Relaxed structures from a DFT study of these cases:
- tris(tert-butoxy)(hydroxy)silane adsorbed on bare Mo(110)
- the reaction Si(OH)(OtBu)3 → Si(OtBu)3* + OH* (Si(OH)(OtBu)3 = tris(tert-butoxy)(hydroxy)silane) on bare Mo(110)
- the reaction Si(OH)(OtBu)3 → Si(OH)(OtBu)2* + OtBu* (Si(OH)(OtBu)3 = tris(tert-butoxy)(hydroxy)silane) on bare Mo(110)
- the reaction Si(OH)(OtBu)3 → C12H27O4Si* + H* (by O-H scission; Si(OH)(OtBu)3 = tris(tert-butoxy)(hydroxy)silane) on bare Mo(110)

They can include metastable forms and reference structures, such as a clean host or a free molecule. Learned potentials proposed many of the starting structures, and made any amorphous part.

A slab (C12H28Mo64O4Si), relaxed in r2SCAN+rVV10 with the first 32 atoms held:
109
Lattice="10.8912 0 0 -3.6304 10.2683 0 0 0 30" pbc="T T F"
Mo 0.908 1.284 6
Mo 3.63 1.284 6
Mo 6.353 1.284 6
Mo 9.076 1.284 6
Mo 0 3.851 6
Mo 2.723 3.851 6
Mo 5.446 3.851 6
Mo 8.168 3.851 6
Mo -0.908 6.418 6
Mo 1.815 6.418 6
Mo 4.538 6.418 6
Mo 7.261 6.418 6
Mo -1.815 8.985 6
Mo 0.908 8.985 6
Mo 3.63 8.985 6
Mo 6.353 8.985 6
Mo 0 0 8.223
Mo 2.723 0 8.223
Mo 5.446 0 8.223
Mo 8.168 0 8.223
Mo -0.908 2.567 8.223
Mo 1.815 2.567 8.223
Mo 4.538 2.567 8.223
Mo 7.261 2.567 8.223
Mo -1.815 5.134 8.223
Mo 0.908 5.134 8.223
Mo 3.63 5.134 8.223
Mo 6.353 5.134 8.223
Mo -2.723 7.701 8.223
Mo 0 7.701 8.223
Mo 2.723 7.701 8.223
Mo 5.446 7.701 8.223
Mo 2.708 3.838 10.429
Mo 8.165 3.844 10.447
Mo 6.358 9.004 10.421
Mo 0.905 1.284 10.456
Mo 3.63 1.282 10.453
Mo 6.351 1.282 10.454
Mo 9.073 1.283 10.453
Mo 0.002 3.851 10.456
Mo 5.443 3.862 10.467
Mo -0.908 6.416 10.451
Mo 1.824 6.416 10.461
Mo 4.528 6.423 10.472
Mo 7.25 6.42 10.468
Mo -1.818 8.983 10.456
Mo 0.931 8.973 10.452
Mo 3.631 8.979 10.464
Mo 2.7 0.019 12.572
Mo 10.888 0.005 12.582
Mo -0.91 2.581 12.59
Mo 1.82 2.561 12.594
Mo 4.539 2.558 12.571
Mo 7.248 2.591 12.587
Mo 0.965 5.09 12.578
Mo 3.602 5.126 12.606
Mo 6.393 5.107 12.631
Mo 9.056 5.131 12.605
Mo 0.027 7.668 12.593
Mo 5.44 7.73 12.592
Mo 8.144 7.732 12.589
Mo 1.822 10.263 12.586
Mo 4.565 10.254 12.575
Mo 2.639 7.747 12.717
H -1.425 6.798 13.654
O 5.034 6.107 14.083
H 1.455 9.552 14.992
H 0.51 7.254 15.081
H 7.455 7.256 15.057
O 3.165 7.484 15.238
H 5.461 3.263 15.311
H 3.06 2.526 15.449
H 5.748 9.13 15.372
Si 4.342 6.357 15.557
C 1.945 9.428 15.969
H 2.88 9.989 15.973
O 3.583 5.029 16.078
C 0.922 7.131 16.089
C 7.681 7.286 16.13
H 1.131 6.07 16.238
H -2.365 7.961 16.276
C 2.185 7.956 16.252
C 5.437 3.47 16.387
H 7.97 6.277 16.433
C 6.033 9.145 16.43
C 3.036 2.77 16.516
H 6.863 9.849 16.53
H 6.162 4.259 16.602
O 5.398 6.802 16.686
H 1.27 9.847 16.718
H 2.024 3.091 16.77
C 4.037 3.87 16.827
H 0.164 7.456 16.804
H 5.752 2.563 16.908
C 6.46 7.761 16.896
H 5.192 9.525 17.012
H 3.274 1.867 17.082
C 2.72 7.795 17.671
H 3.618 8.387 17.835
H 2.934 6.754 17.907
C 4.012 4.223 18.309
C 6.72 7.745 18.396
H 1.948 8.145 18.359
H 4.681 5.06 18.514
H 3 4.491 18.619
H 7.523 8.439 18.649
H 7.012 6.743 18.717
H 4.335 3.365 18.902
H 5.822 8.038 18.943
